Relaxed point defects in Ba3ScSb3 (Cmce)

Each is one defect in a periodic cell, named by the atoms that it adds and removes. Nearby atoms may have rearranged, and its site needn't be the most stable one. Unless it was free, the lattice is the bulk crystal's, which may come from another functional.

One interstitial H atom (Ba24HSb24Sc8, charge +1), loosely relaxed in r2SCAN+rVV10:
57
Lattice="10.7247 -3.6965 0 0 -14.7859 0 0 -7.393 -14.2791" pbc="T T T"
Sc 8.926 -22.192 -14.272
Sb 0.034 -16.879 -12.822
Sb 0.053 -9.49 -12.828
Sb 3.463 -20.021 -12.579
Sb 7.318 -23.702 -12.538
Sb 7.329 -16.303 -12.549
Sb 3.472 -12.612 -12.54
Ba 6.958 -19.857 -12.392
Ba 3.828 -16.168 -12.399
Ba 6.968 -12.469 -12.39
Ba 3.836 -8.785 -12.39
Ba 0.025 -20.91 -12.071
Ba 0.04 -13.523 -12.053
Ba 0.003 -17.177 -9.374
Ba 10.722 -13.509 -9.374
Ba 3.793 -19.796 -9.132
Ba 6.944 -16.146 -9.042
Ba 3.826 -12.441 -9.029
Ba 6.959 -8.718 -9.046
Sb 7.286 -19.965 -8.865
Sb 3.444 -16.269 -8.899
Sb 7.313 -12.587 -8.877
Sb 3.468 -8.808 -8.816
Sb 0.03 -13.136 -8.59
Sb 10.712 -9.43 -8.586
Sc 8.932 -18.463 -7.157
Sc 1.837 -14.781 -7.152
Sc 1.742 -7.399 -7.179
Sc 8.885 -11.072 -7.133
Sb 0.031 -16.424 -5.703
Sb 0.005 -8.986 -5.66
Sb 3.594 -5.927 -5.487
Sb 7.335 -16.976 -5.397
Sb 3.455 -13.309 -5.397
Sb 7.283 -9.555 -5.401
Ba 3.866 -17.053 -5.285
Ba 6.951 -13.43 -5.234
Ba 3.794 -9.801 -5.228
Ba 7.106 -6.007 -5.21
Ba 0.021 -12.364 -4.898
Ba 10.682 -8.674 -4.91
H 2.765 -4.929 -4.342
Ba 0.004 -8.699 -2.177
Ba 0.051 -1.285 -2.223
Ba 6.971 -17.119 -1.889
Ba 3.828 -13.446 -1.885
Ba 6.939 -9.738 -1.883
Ba 3.876 -6.054 -1.837
Sb 3.473 -2.232 -1.778
Sb 7.315 -13.289 -1.731
Sb 3.449 -9.58 -1.748
Sb 7.346 -5.888 -1.737
Sb 0.022 -12.723 -1.451
Sb 0.046 -5.334 -1.47
Sc 1.848 -11.101 -0.012
Sc 8.945 -7.412 -0.007
Sc 1.866 -3.717 -0.013

One interstitial H atom (Ba24HSb24Sc8, atomic moments summing to 0.5 μB), loosely relaxed in r2SCAN+rVV10:
57
Lattice="10.7247 -3.6965 0 0 -14.7859 0 0 -7.393 -14.2791" pbc="T T T"
Sb 0.009 -16.844 -12.834
Sb 0.005 -9.479 -12.817
Sb 7.317 -23.685 -12.535
Sb 3.436 -19.984 -12.547
Sb 7.308 -16.294 -12.547
Sb 3.436 -12.594 -12.542
Ba 6.93 -19.847 -12.384
Ba 3.814 -16.159 -12.38
Ba 6.937 -12.46 -12.374
Ba 3.819 -8.763 -12.386
Ba 0.026 -20.901 -12.133
Ba 0.012 -13.487 -12.071
Ba 10.723 -20.895 -9.376
Ba 10.723 -13.497 -9.346
Ba 3.807 -19.865 -9.032
Ba 6.925 -16.162 -9.028
Ba 3.799 -12.455 -9.027
Ba 6.907 -8.765 -9.017
Sb 7.302 -19.991 -8.872
Sb 3.435 -16.32 -8.874
Sb 7.277 -12.62 -8.87
Sb 3.416 -8.886 -8.876
Sb 10.598 -9.517 -8.691
Sb 0.018 -13.169 -8.595
H 1.784 -5.418 -7.311
Sc 8.921 -18.489 -7.141
Sc 1.836 -14.805 -7.14
Sc 8.876 -11.116 -7.127
Sc 1.816 -7.332 -7.141
Sb 0.015 -16.443 -5.703
Sb 0.014 -9.005 -5.689
Sb 7.319 -16.988 -5.39
Sb 3.436 -13.291 -5.4
Sb 7.299 -9.577 -5.389
Ba 3.804 -9.731 -5.256
Sb 3.501 -5.952 -5.32
Ba 3.821 -17.109 -5.246
Ba 6.924 -13.43 -5.234
Ba 6.973 -6.03 -5.245
Ba 0.038 -5.009 -4.978
Ba 0.019 -12.359 -4.935
Ba 10.72 -12.352 -2.22
Ba 0.005 -1.288 -2.231
Ba 6.935 -17.103 -1.881
Ba 3.808 -13.404 -1.892
Ba 6.922 -9.704 -1.894
Ba 3.814 -6.016 -1.844
Sb 7.298 -13.262 -1.73
Sb 3.43 -9.559 -1.743
Sb 7.3 -5.861 -1.73
Sb 3.442 -2.165 -1.732
Sb 0.008 -12.699 -1.468
Sb 0.009 -5.282 -1.493
Sc 8.912 -14.775 -0.003
Sc 1.829 -11.073 -0.009
Sc 8.908 -7.386 -0.011
Sc 1.83 -3.683 -0.005

One interstitial H atom (Ba48HSb48Sc16, charge -1), relaxed in r2SCAN+rVV10:
113
Lattice="0 -14.7859 0 0 -7.393 14.2791 -21.4494 0 0" pbc="T T T"
Sc -8.886 -14.775 0
Sc -12.567 -7.429 0.006
Sc -8.911 -7.396 0.01
Sc -1.804 -3.67 0.011
Sc -19.576 -3.629 0.049
Sb -0.062 -9.438 1.431
Sb -10.718 -13.191 1.474
Sb -10.744 -5.797 1.461
Sb 0.001 -2.04 1.468
Sb -18.128 -12.519 1.639
Sb -14.068 -1.65 1.629
Sb -3.453 -12.588 1.72
Sb -14.162 -8.989 1.721
Sb -7.307 -8.914 1.738
Sb -18.018 -5.23 1.737
Sb -3.418 -5.192 1.74
Sb -7.274 -1.515 1.724
Ba -6.935 -12.45 1.894
Ba -17.651 -8.808 1.888
Ba -3.805 -8.743 1.892
Ba -14.537 -5.116 1.887
Ba -6.921 -5.06 1.889
Ba -3.795 -1.352 1.895
Ba -14.648 -12.695 2.024
Ba -17.544 -1.234 2.023
Ba -0.024 -13.476 2.191
Ba -10.756 -9.841 2.237
Ba -21.434 -6.103 2.214
Ba -10.697 -2.432 2.217
H -16.094 -14.41 3.564
Ba -0.041 -17.207 4.916
Ba -10.704 -13.467 4.944
Ba -21.419 -9.827 4.898
Ba -10.746 -6.091 4.92
Ba -14.635 -16.016 5.1
Ba -17.527 -12.688 5.103
Ba -6.946 -16.127 5.239
Ba -3.79 -12.435 5.238
Ba -14.523 -8.796 5.241
Ba -6.925 -8.735 5.241
Ba -17.65 -5.105 5.239
Ba -3.805 -5.051 5.249
Sb -3.469 -16.287 5.41
Sb -7.272 -12.573 5.412
Sb -18.012 -8.97 5.409
Sb -3.424 -8.896 5.395
Sb -14.169 -5.212 5.388
Sb -7.308 -5.183 5.397
Sb -18.116 -16.422 5.494
Sb -14.055 -12.507 5.492
Sb -10.732 -16.817 5.675
Sb -0.025 -13.174 5.67
Sb -10.666 -9.424 5.712
Sb -21.435 -5.782 5.682
Sc -8.929 -18.461 7.128
Sc -12.605 -18.418 7.087
Sc -19.659 -14.792 7.147
Sc -1.851 -14.779 7.139
Sc -19.614 -7.427 7.13
Sc -1.814 -7.398 7.13
Sc -8.861 -11.065 7.168
Sc -12.466 -11.03 7.22
Sb -0.054 -16.411 8.597
Sb -10.661 -12.716 8.623
Sb -0.004 -9.034 8.584
Sb -10.776 -5.266 8.576
Sb -7.311 -16.971 8.873
Sb -14.185 -16.947 8.864
Sb -18.018 -13.295 8.865
Sb -3.438 -13.268 8.892
Sb -14.124 -9.54 8.909
Sb -7.261 -9.546 8.891
Sb -18.023 -5.913 8.875
Sb -3.43 -5.885 8.863
Ba -17.659 -17.134 9.021
Ba -3.808 -17.119 9.034
Ba -14.515 -13.418 9.026
Ba -6.928 -13.432 9.049
Ba -17.626 -9.756 9.01
Ba -3.784 -9.721 9.038
Ba -14.523 -6.011 9.03
Ba -6.927 -6.002 9.025
Ba -21.438 -4.975 9.337
Ba -10.754 -16.075 9.366
Ba -21.446 -12.377 9.358
Ba -10.691 -8.611 9.379
Ba -0.041 -15.99 12.036
Ba -21.431 -8.667 12.048
Ba -10.737 -19.755 12.06
Ba -10.738 -12.356 12.076
Ba -17.663 -20.796 12.389
Ba -3.808 -20.809 12.375
Ba -14.558 -17.138 12.403
Ba -6.943 -17.1 12.386
Ba -17.654 -13.392 12.388
Ba -3.805 -13.38 12.402
Ba -14.53 -9.734 12.392
Ba -6.92 -9.711 12.391
Sb -7.299 -20.639 12.535
Sb -18.056 -16.917 12.506
Sb -3.466 -16.922 12.535
Sb -14.15 -13.292 12.542
Sb -14.161 -20.673 12.552
Sb -7.302 -13.257 12.563
Sb -3.418 -9.556 12.552
Sb -18.005 -9.537 12.551
Sb -0.07 -20.088 12.782
Sb -10.722 -16.407 12.823
Sb -21.409 -12.641 12.833
Sb -10.677 -9.002 12.81
Sc -1.869 -18.457 14.249
Sc -19.709 -18.417 14.191
Sc -12.527 -7.402 14.26
